Relaxed structures from a DFT study of these cases:
- MoCl5 adsorbed on a full inhibitor layer of trimethylamine (bound by NMe3 → C3H8N* + ½ H2; 3.4 per nm²) on bare W(110)
- the reaction MoCl5 → MoCl4* + Cl* at a full inhibitor layer of trimethylamine (bound by NMe3 → C3H8N* + ½ H2; 3.4 per nm²) on bare W(110)
- MoCl5 adsorbed on a full inhibitor layer of trimethylamine (bound by NMe3 → C3H8N* + ½ H2; 3.4 per nm²), less one molecule per cell, on bare W(110)
- the reaction MoCl5 → MoCl4* + Cl* at a full inhibitor layer of trimethylamine (bound by NMe3 → C3H8N* + ½ H2; 3.4 per nm²), less one molecule per cell, on bare W(110)

They can include metastable forms and reference structures, such as a clean host or a free molecule. Learned potentials proposed many of the starting structures, and made any amorphous part.

A slab (C15Cl5H40MoN5W84), relaxed in r2SCAN+rVV10 with the first 42 atoms held:
150
Lattice="12.9382 0 0 -5.9863 11.47 0 0 0 27.5" pbc="T T F"
W 3.862 0.273 6
W 11.586 0.819 6
W 6.373 1.365 6
W 1.159 1.912 6
W 8.883 2.458 6
W 3.669 3.004 6
W -1.545 3.55 6
W 6.179 4.096 6
W 0.965 4.643 6
W 8.69 5.189 6
W 3.476 5.735 6
W -1.738 6.281 6
W 5.986 6.827 6
W 0.772 7.374 6
W 8.497 7.92 6
W 3.283 8.466 6
W -1.931 9.012 6
W 5.793 9.558 6
W 0.579 10.104 6
W -4.635 10.651 6
W 3.09 11.197 6
W 0 0 8.235
W 7.724 0.546 8.235
W 2.51 1.092 8.235
W 10.235 1.639 8.235
W 5.021 2.185 8.235
W -0.193 2.731 8.235
W 7.531 3.277 8.235
W 2.317 3.823 8.235
W 10.042 4.37 8.235
W 4.828 4.916 8.235
W -0.386 5.462 8.235
W 7.338 6.008 8.235
W 2.124 6.554 8.235
W -3.09 7.101 8.235
W 4.635 7.647 8.235
W -0.579 8.193 8.235
W 7.145 8.739 8.235
W 1.931 9.285 8.235
W -3.283 9.832 8.235
W 4.441 10.378 8.235
W -0.772 10.924 8.235
W -1.735 6.277 10.444
W 3.864 0.257 10.473
W 11.6 0.831 10.491
W 6.366 1.353 10.466
W 1.17 1.893 10.489
W 8.888 2.463 10.462
W 3.672 2.99 10.485
W -1.543 3.566 10.476
W 6.171 4.09 10.484
W 0.968 4.632 10.469
W 8.672 5.2 10.465
W 3.467 5.734 10.471
W 5.977 6.822 10.472
W 0.769 7.364 10.494
W 8.48 7.923 10.469
W 3.286 8.474 10.489
W -1.935 9.001 10.476
W 5.784 9.574 10.479
W 0.592 10.091 10.452
W -4.628 10.637 10.47
W 3.086 11.2 10.483
W 7.738 0.537 12.589
W 2.482 1.013 12.64
W 7.475 3.258 12.58
W 2.354 3.87 12.649
W 10.05 4.453 12.597
W 4.801 4.852 12.638
W 2.101 6.505 12.636
W -3.149 7.074 12.6
W -0.598 8.185 12.593
W 7.114 8.699 12.6
W -0.778 10.865 12.614
W 12.921 0.027 12.697
W 10.192 1.644 12.699
W 5.048 2.084 12.747
W -0.235 2.756 12.686
W 7.266 5.98 12.743
W 4.626 7.686 12.653
W 1.955 9.31 12.747
W -3.288 9.799 12.743
W 4.446 10.401 12.675
W -0.405 5.46 12.805
C -4.113 8.438 14.338
C 6.499 4.663 14.377
C 2.878 7.631 14.428
C 4.49 0.725 14.467
Cl 1.559 2.46 14.515
Cl 9.895 3.101 14.622
H -3.724 7.407 14.599
H 6.989 3.726 14.737
H 5.416 4.517 14.66
H 3.956 7.767 14.7
H 7.776 8.427 14.728
H -1.072 11.169 14.694
Cl 5.833 10.958 14.816
H 3.493 0.69 14.924
N 2.186 8.849 14.947
H 7.02 0.541 15.004
C -0.887 5.287 15.031
H 2.537 6.737 14.995
H 0.33 7.895 15.015
N -3.305 9.44 15.049
N 5.31 1.773 15.09
H -1.962 5.422 15.136
N 7.039 5.84 15.091
Mo -0.897 1.965 15.211
H -1.709 8.097 15.189
H 5.072 6.488 15.33
H 9.009 5.198 15.416
H -4.769 10.893 15.39
H -0.475 6.213 15.463
H 4.008 9.729 15.481
H 3.75 3.077 15.647
H 1.503 4.713 15.625
C 6.536 1.239 15.699
C 0.957 8.51 15.66
C -2.239 8.807 15.823
H 7.243 2.033 15.937
C 6.006 6.52 15.881
H 0.444 9.437 15.902
C 3.014 9.62 15.887
N -0.51 4.201 16.014
C 8.159 5.541 15.991
C -4.07 10.297 15.955
H 2.599 10.615 16.036
C 4.578 2.546 16.108
H 6.284 7.56 16.062
H -1.558 9.574 16.184
C 0.862 4.513 16.483
H 8.435 6.453 16.522
H -3.389 10.966 16.477
H 6.29 0.693 16.622
H 5.26 3.27 16.556
H 1.184 7.958 16.583
H 7.874 4.78 16.73
H -2.666 8.279 16.687
H -4.608 9.7 16.702
Cl 10.223 1.309 16.828
H 5.872 6.008 16.843
H 3.071 9.094 16.849
H 4.201 1.885 16.898
H 10.535 4.101 16.97
Cl 0.462 1.28 17.11
H 1.256 3.693 17.079
H 0.82 5.424 17.093
C -1.37 4.327 17.218
H -1.298 5.351 17.608
H -1.038 3.615 17.974

A slab (C15Cl5H40MoN5W84, net moment 1.6 μB), relaxed in r2SCAN+rVV10 with the first 42 atoms held:
150
Lattice="12.9382 0 0 -5.9863 11.47 0 0 0 27.5" pbc="T T F"
W 3.862 0.273 6
W 11.586 0.819 6
W 6.373 1.365 6
W 1.159 1.912 6
W 8.883 2.458 6
W 3.669 3.004 6
W -1.545 3.55 6
W 6.179 4.096 6
W 0.965 4.643 6
W 8.69 5.189 6
W 3.476 5.735 6
W -1.738 6.281 6
W 5.986 6.827 6
W 0.772 7.374 6
W 8.497 7.92 6
W 3.283 8.466 6
W -1.931 9.012 6
W 5.793 9.558 6
W 0.579 10.104 6
W -4.635 10.651 6
W 3.09 11.197 6
W 0 0 8.235
W 7.724 0.546 8.235
W 2.51 1.092 8.235
W 10.235 1.639 8.235
W 5.021 2.185 8.235
W -0.193 2.731 8.235
W 7.531 3.277 8.235
W 2.317 3.823 8.235
W 10.042 4.37 8.235
W 4.828 4.916 8.235
W -0.386 5.462 8.235
W 7.338 6.008 8.235
W 2.124 6.554 8.235
W -3.09 7.101 8.235
W 4.635 7.647 8.235
W -0.579 8.193 8.235
W 7.145 8.739 8.235
W 1.931 9.285 8.235
W -3.283 9.832 8.235
W 4.441 10.378 8.235
W -0.772 10.924 8.235
W 0.582 10.093 10.445
W 3.859 0.26 10.475
W 11.599 0.829 10.486
W 6.364 1.359 10.466
W 1.174 1.9 10.478
W 8.898 2.462 10.461
W 3.679 2.995 10.479
W -1.538 3.567 10.49
W 6.178 4.091 10.478
W 0.968 4.633 10.478
W 8.68 5.197 10.474
W 3.467 5.735 10.465
W -1.736 6.269 10.456
W 5.988 6.823 10.477
W 0.762 7.362 10.491
W 8.488 7.916 10.471
W 3.274 8.468 10.475
W -1.941 9.006 10.477
W 5.786 9.558 10.479
W -4.64 10.629 10.483
W 3.077 11.201 10.458
W 7.734 0.547 12.573
W 2.477 1.029 12.629
W 7.487 3.263 12.585
W 2.376 3.886 12.637
W 10.046 4.429 12.624
W 4.812 4.847 12.635
W -3.142 7.077 12.604
W 4.571 7.64 12.628
W -0.591 8.186 12.586
W 4.418 10.395 12.615
W -0.777 10.878 12.62
W -0.005 0.039 12.662
W 10.193 1.631 12.672
W 5.054 2.081 12.747
W -0.198 2.706 12.724
W 7.268 6.002 12.747
W 2.116 6.524 12.676
W 7.071 8.708 12.686
W 1.938 9.315 12.715
W -3.286 9.8 12.738
W -0.399 5.467 12.821
C 6.509 4.659 14.376
C -4.02 8.415 14.397
C 4.536 0.74 14.489
Cl 1.669 2.551 14.539
C 2.956 7.57 14.503
Cl 6.089 10.175 14.543
H -3.551 7.414 14.644
H 4.046 7.857 14.621
Cl 9.952 3.045 14.711
H 7.006 3.721 14.726
H 5.43 4.509 14.667
H -1.028 11.184 14.707
H 3.542 0.716 14.948
H 7.918 8.313 14.853
N 2.224 8.812 14.921
H 7.074 0.552 14.99
N 5.365 1.78 15.11
H -1.964 5.361 15.141
C -0.878 5.374 15.059
N 7.054 5.83 15.096
H 0.441 7.753 15.068
N -3.252 9.488 15.054
H -1.578 8.248 15.179
H 5.095 6.506 15.333
H 2.824 6.794 15.279
H 3.886 10.05 15.325
Mo -0.705 2.231 15.375
H 9.011 5.154 15.406
H -4.709 10.973 15.421
H -0.606 6.346 15.492
H 1.571 4.922 15.562
C 6.595 1.239 15.699
H 3.823 3.094 15.696
C 1.021 8.455 15.664
C -2.146 8.919 15.821
H 0.449 9.362 15.839
C 3.004 9.676 15.821
H 7.301 2.035 15.938
C 6.023 6.503 15.894
C 8.176 5.523 15.987
C -4.028 10.338 15.969
C 4.65 2.549 16.141
N -0.391 4.363 16.075
H 6.318 7.532 16.109
H 2.403 10.536 16.11
H -1.506 9.721 16.183
C 0.982 4.758 16.464
H 8.474 6.436 16.505
H -3.34 10.981 16.515
H 6.359 0.682 16.617
Cl 10.646 0.922 16.634
H 5.343 3.261 16.592
H 1.286 7.995 16.626
H 7.882 4.777 16.738
H -2.536 8.361 16.685
H 3.291 9.116 16.722
H -4.583 9.732 16.697
H 5.872 5.966 16.84
H 4.268 1.885 16.927
H 0.924 5.702 17.017
H 1.433 3.991 17.09
H 10.692 4.161 17.08
Cl 0.745 1.556 17.223
C -1.221 4.45 17.304
H -1.207 5.482 17.678
H -0.82 3.775 18.06

A slab (C12Cl5H32MoN4W84, net moment 1.8 μB), relaxed in r2SCAN+rVV10 with the first 42 atoms held:
138
Lattice="12.9382 0 0 -5.9863 11.47 0 0 0 25" pbc="T T F"
W 3.862 0.273 6
W 11.586 0.819 6
W 6.373 1.365 6
W 1.159 1.912 6
W 8.883 2.458 6
W 3.669 3.004 6
W -1.545 3.55 6
W 6.179 4.096 6
W 0.965 4.643 6
W 8.69 5.189 6
W 3.476 5.735 6
W -1.738 6.281 6
W 5.986 6.827 6
W 0.772 7.374 6
W 8.497 7.92 6
W 3.283 8.466 6
W -1.931 9.012 6
W 5.793 9.558 6
W 0.579 10.104 6
W -4.635 10.651 6
W 3.09 11.197 6
W 0 0 8.235
W 7.724 0.546 8.235
W 2.51 1.092 8.235
W 10.235 1.639 8.235
W 5.021 2.185 8.235
W -0.193 2.731 8.235
W 7.531 3.277 8.235
W 2.317 3.823 8.235
W 10.042 4.37 8.235
W 4.828 4.916 8.235
W -0.386 5.462 8.235
W 7.338 6.008 8.235
W 2.124 6.554 8.235
W -3.09 7.101 8.235
W 4.635 7.647 8.235
W -0.579 8.193 8.235
W 7.145 8.739 8.235
W 1.931 9.285 8.235
W -3.283 9.832 8.235
W 4.441 10.378 8.235
W -0.772 10.924 8.235
W 0.583 10.098 10.442
W 3.864 0.276 10.469
W 11.601 0.834 10.472
W 6.371 1.371 10.475
W 1.165 1.911 10.455
W 8.888 2.469 10.472
W 3.682 3.016 10.499
W -1.538 3.555 10.494
W 6.169 4.09 10.479
W 0.962 4.628 10.476
W 8.693 5.181 10.468
W 3.477 5.741 10.476
W -1.754 6.257 10.481
W 5.973 6.819 10.473
W 0.771 7.38 10.475
W 8.493 7.914 10.489
W 3.278 8.463 10.475
W -1.935 9.006 10.477
W 5.79 9.55 10.463
W -4.635 10.647 10.479
W 3.08 11.184 10.464
W 0.023 0.012 12.605
W 7.757 0.541 12.591
W 2.525 1.091 12.632
W 10.252 1.589 12.588
W 2.313 3.841 12.607
W -0.412 5.504 12.647
W 2.085 6.531 12.622
W 4.618 7.702 12.638
W -0.608 8.192 12.605
W 4.48 10.403 12.615
W -0.772 10.889 12.599
W -0.183 2.701 12.725
W 7.556 3.221 12.662
W 10.04 4.381 12.741
W 7.309 5.982 12.654
W -3.143 7.095 12.683
W 7.119 8.699 12.676
W 1.938 9.312 12.718
W -3.308 9.824 12.721
W 5.048 2.168 12.751
W 4.81 4.925 12.763
C 4.296 0.73 14.293
C 2.972 7.723 14.372
C -4.11 8.573 14.354
C -1.253 4.44 14.49
H 3.222 0.664 14.628
H -1.286 11.165 14.56
H -0.563 5.304 14.74
H -3.647 7.628 14.739
H 7.775 8.473 14.729
H 2.45 6.84 14.824
H 4 7.658 14.803
N -0.549 3.178 14.899
Cl 8.444 3.614 14.884
N 2.325 8.973 14.882
H 10.604 2.039 15.042
N -3.474 9.721 15.028
H 4.2 9.954 15.023
H 6.82 0.712 15.093
N 4.982 1.739 15.099
Cl 4.642 5.091 15.138
H -2.093 4.654 15.166
H -5.321 10.717 15.199
H 1.283 4.152 15.281
H 0.52 7.974 15.282
Mo 7.047 5.688 15.384
H -1.692 8.672 15.369
C 11.495 2.267 15.637
H 3.223 2.759 15.594
C 3.273 9.838 15.605
C 6.161 1.216 15.806
H 12.023 1.336 15.837
C 0.599 3.461 15.782
C 1.185 8.688 15.772
C -4.449 10.493 15.819
H 2.822 10.817 15.758
C -2.378 9.313 15.922
H 1.117 2.525 15.986
H 0.645 9.617 15.951
C 4.067 2.303 16.105
H -3.994 11.427 16.15
H 6.681 2.044 16.282
Cl 6.119 7.702 16.27
H -1.849 10.201 16.271
Cl 9.147 6.24 16.452
H 5.843 0.497 16.575
H 11.167 2.736 16.573
H 3.549 9.379 16.561
H 4.592 3.042 16.704
H 0.251 3.906 16.722
H 1.542 8.272 16.721
H -4.767 9.907 16.687
H 3.715 1.492 16.759
H -2.777 8.766 16.779
Cl 6.678 4.365 17.413

A slab (C12Cl5H32MoN4W84, net moment 1.3 μB), relaxed in r2SCAN+rVV10 with the first 42 atoms held:
138
Lattice="12.9382 0 0 -5.9863 11.47 0 0 0 25" pbc="T T F"
W 3.862 0.273 6
W 11.586 0.819 6
W 6.373 1.365 6
W 1.159 1.912 6
W 8.883 2.458 6
W 3.669 3.004 6
W -1.545 3.55 6
W 6.179 4.096 6
W 0.965 4.643 6
W 8.69 5.189 6
W 3.476 5.735 6
W -1.738 6.281 6
W 5.986 6.827 6
W 0.772 7.374 6
W 8.497 7.92 6
W 3.283 8.466 6
W -1.931 9.012 6
W 5.793 9.558 6
W 0.579 10.104 6
W -4.635 10.651 6
W 3.09 11.197 6
W 0 0 8.235
W 7.724 0.546 8.235
W 2.51 1.092 8.235
W 10.235 1.639 8.235
W 5.021 2.185 8.235
W -0.193 2.731 8.235
W 7.531 3.277 8.235
W 2.317 3.823 8.235
W 10.042 4.37 8.235
W 4.828 4.916 8.235
W -0.386 5.462 8.235
W 7.338 6.008 8.235
W 2.124 6.554 8.235
W -3.09 7.101 8.235
W 4.635 7.647 8.235
W -0.579 8.193 8.235
W 7.145 8.739 8.235
W 1.931 9.285 8.235
W -3.283 9.832 8.235
W 4.441 10.378 8.235
W -0.772 10.924 8.235
W -1.734 6.266 10.449
W 0.577 10.112 10.439
W 3.857 0.275 10.469
W 11.599 0.828 10.474
W 6.373 1.38 10.494
W 1.161 1.911 10.456
W 8.885 2.457 10.469
W 3.68 3.008 10.493
W -1.539 3.548 10.475
W 6.185 4.099 10.489
W 0.962 4.628 10.475
W 8.691 5.172 10.453
W 3.483 5.748 10.477
W 5.968 6.829 10.48
W 0.772 7.386 10.469
W 8.495 7.918 10.485
W 3.269 8.465 10.477
W -1.937 9.012 10.479
W 5.787 9.539 10.483
W -4.641 10.641 10.492
W 3.079 11.185 10.469
W 7.739 0.533 12.607
W 2.492 1.087 12.649
W 10.221 1.603 12.607
W 2.307 3.829 12.607
W 10.055 4.357 12.621
W -0.385 5.491 12.632
W 2.102 6.513 12.615
W -3.101 7.092 12.627
W -0.588 8.198 12.59
W 4.451 10.408 12.604
W -0.788 10.905 12.619
W 6.952 11.465 12.619
W 5.008 2.137 12.713
W -0.209 2.714 12.738
W 4.812 4.885 12.735
W 7.336 5.955 12.65
W 4.603 7.665 12.706
W 7.104 8.734 12.745
W 1.915 9.324 12.699
W -3.311 9.808 12.729
W 7.566 3.256 12.782
C 4.227 0.756 14.316
C -1.302 4.327 14.375
C -3.923 8.426 14.375
C 2.927 7.552 14.472
H -1.408 11.145 14.511
H 3.113 0.644 14.568
H -3.323 7.488 14.622
H 2.147 6.741 14.652
H 10.592 4.43 14.774
H 10.338 2.099 14.911
N -0.704 3.054 14.892
H -0.779 5.194 14.854
Cl 5.979 7.909 14.89
H 8.095 8.195 14.897
N 2.284 8.844 14.873
H 4.125 9.903 14.983
Cl 4.556 4.801 15.115
Mo 6.901 5.427 15.147
N -3.299 9.574 15.051
Cl 7.667 3.164 15.239
H 3.671 7.266 15.217
N 4.827 1.592 15.349
H 0.47 7.89 15.313
H -1.478 8.582 15.273
H -5.158 10.521 15.311
H 6.622 0.513 15.403
H 1.118 3.974 15.393
C 11.233 2.2 15.548
C 3.227 9.722 15.587
H 11.66 1.214 15.728
H 3.05 2.62 15.72
C 0.392 3.297 15.846
C 1.15 8.603 15.782
H 2.742 10.678 15.787
C -2.178 9.14 15.892
C -4.281 10.262 15.908
H 0.63 9.543 15.954
C 5.873 0.904 16.097
H 0.875 2.344 16.061
Cl 9.063 5.834 16.174
C 3.844 2.132 16.282
H -1.676 10.008 16.316
H -3.836 11.173 16.307
H 10.894 2.661 16.485
H 3.55 9.248 16.523
H 5.449 0.071 16.677
H 1.511 8.193 16.733
H -2.544 8.5 16.701
H -4.576 9.607 16.736
H 6.342 1.598 16.788
H -0.003 3.734 16.77
H 3.414 1.327 16.899
H 4.318 2.86 16.938
Cl 6.13 6.031 17.444

A slab (C12H32N4W84), relaxed in r2SCAN+rVV10 with the first 42 atoms held:
132
Lattice="12.9382 0 0 -5.9863 11.47 0 0 0 25" pbc="T T F"
W 3.862 0.273 6
W 11.586 0.819 6
W 6.373 1.365 6
W 1.159 1.912 6
W 8.883 2.458 6
W 3.669 3.004 6
W -1.545 3.55 6
W 6.179 4.096 6
W 0.965 4.643 6
W 8.69 5.189 6
W 3.476 5.735 6
W -1.738 6.281 6
W 5.986 6.827 6
W 0.772 7.374 6
W 8.497 7.92 6
W 3.283 8.466 6
W -1.931 9.012 6
W 5.793 9.558 6
W 0.579 10.104 6
W -4.635 10.651 6
W 3.09 11.197 6
W 0 0 8.235
W 7.724 0.546 8.235
W 2.51 1.092 8.235
W 10.235 1.639 8.235
W 5.021 2.185 8.235
W -0.193 2.731 8.235
W 7.531 3.277 8.235
W 2.317 3.823 8.235
W 10.042 4.37 8.235
W 4.828 4.916 8.235
W -0.386 5.462 8.235
W 7.338 6.008 8.235
W 2.124 6.554 8.235
W -3.09 7.101 8.235
W 4.635 7.647 8.235
W -0.579 8.193 8.235
W 7.145 8.739 8.235
W 1.931 9.285 8.235
W -3.283 9.832 8.235
W 4.441 10.378 8.235
W -0.772 10.924 8.235
W 3.859 0.268 10.483
W 11.598 0.833 10.473
W 6.368 1.357 10.471
W 1.157 1.909 10.465
W 8.888 2.464 10.47
W 3.664 2.995 10.469
W -1.542 3.554 10.484
W 6.17 4.085 10.471
W 0.963 4.633 10.483
W 8.684 5.193 10.463
W 3.477 5.742 10.473
W -1.74 6.27 10.474
W 5.992 6.83 10.464
W 0.775 7.383 10.481
W 8.501 7.927 10.479
W 3.278 8.462 10.484
W -1.935 9.01 10.481
W 5.784 9.555 10.468
W 0.581 10.101 10.463
W -4.634 10.647 10.485
W 3.081 11.185 10.476
W 0.012 0.024 12.616
W 7.747 0.545 12.607
W 2.514 1.085 12.645
W 10.217 1.619 12.621
W 7.564 3.266 12.616
W 2.331 3.849 12.608
W 4.831 4.904 12.601
W 7.305 5.947 12.618
W -3.137 7.099 12.644
W -0.592 8.196 12.613
W 4.478 10.404 12.618
W -0.785 10.903 12.636
W 5.039 2.177 12.733
W -0.203 2.718 12.732
W 10.039 4.364 12.683
W -0.405 5.49 12.661
W 2.123 6.527 12.655
W 4.643 7.663 12.673
W 7.117 8.704 12.654
W 1.946 9.307 12.732
W -3.31 9.81 12.765
C 4.265 0.879 14.408
C -4.156 8.447 14.377
C -1.281 4.438 14.486
C 3.01 7.617 14.458
H -3.707 7.472 14.727
H 7.707 8.365 14.714
H -1.269 11.375 14.735
H 3.214 0.865 14.788
H 10.573 4.387 14.79
H 4.092 7.63 14.776
N -0.619 3.156 14.924
N 2.375 8.904 14.917
N 5.021 2.014 14.982
H 2.588 6.775 15.041
H 10.482 2.128 15.093
H -0.894 5.277 15.094
N -3.497 9.581 15.074
H 4.238 9.893 15.058
H 6.746 0.843 15.195
H 3.299 3.162 15.244
H 1.186 4.159 15.293
H 0.563 7.926 15.304
H -1.725 8.502 15.33
H -5.312 10.61 15.274
C 3.315 9.77 15.642
C 6.209 1.621 15.745
C 11.409 2.27 15.664
H 11.885 1.3 15.807
C 4.217 2.937 15.784
C 0.542 3.426 15.786
C 1.219 8.652 15.79
H 2.863 10.75 15.794
H 1.097 2.498 15.925
H 6.864 2.487 15.85
H 4.777 3.865 15.917
C -2.387 9.135 15.923
H 0.674 9.586 15.927
C -4.443 10.356 15.885
H -3.965 11.274 16.228
H -1.832 10.002 16.282
H 11.152 2.719 16.634
H 3.581 9.314 16.606
H 5.916 1.247 16.737
H 3.987 2.495 16.764
H 0.211 3.815 16.759
H 1.554 8.262 16.761
H -2.771 8.573 16.785
H -4.761 9.768 16.757

A slab (C12Cl5H32MoN4W84), relaxed in r2SCAN+rVV10 with the first 42 atoms held:
138
Lattice="12.9382 0 0 -5.9863 11.47 0 0 0 25" pbc="T T F"
W 3.862 0.273 6
W 11.586 0.819 6
W 6.373 1.365 6
W 1.159 1.912 6
W 8.883 2.458 6
W 3.669 3.004 6
W -1.545 3.55 6
W 6.179 4.096 6
W 0.965 4.643 6
W 8.69 5.189 6
W 3.476 5.735 6
W -1.738 6.281 6
W 5.986 6.827 6
W 0.772 7.374 6
W 8.497 7.92 6
W 3.283 8.466 6
W -1.931 9.012 6
W 5.793 9.558 6
W 0.579 10.104 6
W -4.635 10.651 6
W 3.09 11.197 6
W 0 0 8.235
W 7.724 0.546 8.235
W 2.51 1.092 8.235
W 10.235 1.639 8.235
W 5.021 2.185 8.235
W -0.193 2.731 8.235
W 7.531 3.277 8.235
W 2.317 3.823 8.235
W 10.042 4.37 8.235
W 4.828 4.916 8.235
W -0.386 5.462 8.235
W 7.338 6.008 8.235
W 2.124 6.554 8.235
W -3.09 7.101 8.235
W 4.635 7.647 8.235
W -0.579 8.193 8.235
W 7.145 8.739 8.235
W 1.931 9.285 8.235
W -3.283 9.832 8.235
W 4.441 10.378 8.235
W -0.772 10.924 8.235
W 8.918 2.452 10.426
W 3.854 0.257 10.489
W 11.608 0.838 10.472
W 6.383 1.355 10.476
W 1.161 1.904 10.47
W 3.667 3.012 10.468
W -1.521 3.557 10.461
W 6.163 4.099 10.47
W 0.96 4.629 10.469
W 8.696 5.195 10.468
W 3.483 5.747 10.471
W -1.744 6.281 10.456
W 5.976 6.807 10.499
W 0.765 7.372 10.473
W 8.492 7.922 10.53
W 3.268 8.466 10.466
W -1.94 9.006 10.503
W 5.782 9.551 10.476
W 0.572 10.107 10.452
W -4.626 10.649 10.483
W 3.086 11.184 10.475
W 0.011 0.028 12.63
W 7.721 0.474 12.612
W 2.468 1.049 12.624
W 10.243 1.7 12.625
W 7.513 3.268 12.578
W 2.304 3.803 12.569
W 10.018 4.385 12.566
W 2.123 6.504 12.597
W -0.584 8.174 12.606
W 7.102 8.827 12.616
W 4.456 10.427 12.589
W 4.955 2.133 12.724
W -0.365 5.474 12.713
W -3.078 7.154 12.734
W 4.599 7.649 12.672
W 1.944 9.326 12.699
W -0.801 10.895 12.66
W -0.229 2.742 12.768
W 4.792 4.83 12.788
W 7.261 5.926 12.761
W -3.305 9.774 12.89
C 2.989 7.581 14.432
C 4.509 0.957 14.553
Cl 8.395 1.827 14.603
Cl 9.156 5.567 14.563
Cl 6.356 7.528 14.579
H -1.168 11.327 14.608
Mo 6.209 3.442 14.702
H 2.283 6.733 14.681
H 3.438 0.867 14.848
C -0.487 4.775 14.817
C -3.427 8.369 14.806
N 2.322 8.843 14.879
N -0.17 3.308 14.978
H 4.187 9.838 14.994
H 1.895 3.726 15.057
H 3.826 7.365 15.105
H -2.568 7.841 15.22
H 8.604 7.946 15.222
N -3.332 9.78 15.199
H 7.517 10.107 15.222
H -1.445 4.957 15.303
Cl 4.476 4.989 15.267
H 0.476 7.917 15.275
H 0.27 5.348 15.372
H 10.778 2.82 15.45
H 1.425 2.105 15.62
C 1.141 3.156 15.616
C 3.277 9.702 15.598
H 6.71 0.13 15.676
N 5.228 1.612 15.729
H -1.307 9.621 15.715
C -1.163 2.643 15.845
C 1.205 8.548 15.792
H 2.828 10.674 15.791
H 11.967 1.569 15.86
C -4.557 10.266 15.866
H -4.453 11.336 16.049
H 0.732 9.482 16.086
H 3.553 2.773 16.229
C -2.247 9.905 16.181
C 6.165 0.706 16.422
H 3.574 9.225 16.542
H -2.194 10.925 16.541
H 1.113 3.553 16.64
C 4.266 2.121 16.722
H 1.577 8.027 16.684
H -4.694 9.739 16.819
H -1.101 3.055 16.86
Cl 7.2 3.891 16.924
H 6.859 1.308 17.008
H -2.455 9.244 17.03
H 5.634 0.023 17.091
H 3.73 1.298 17.212
H 4.811 2.695 17.472
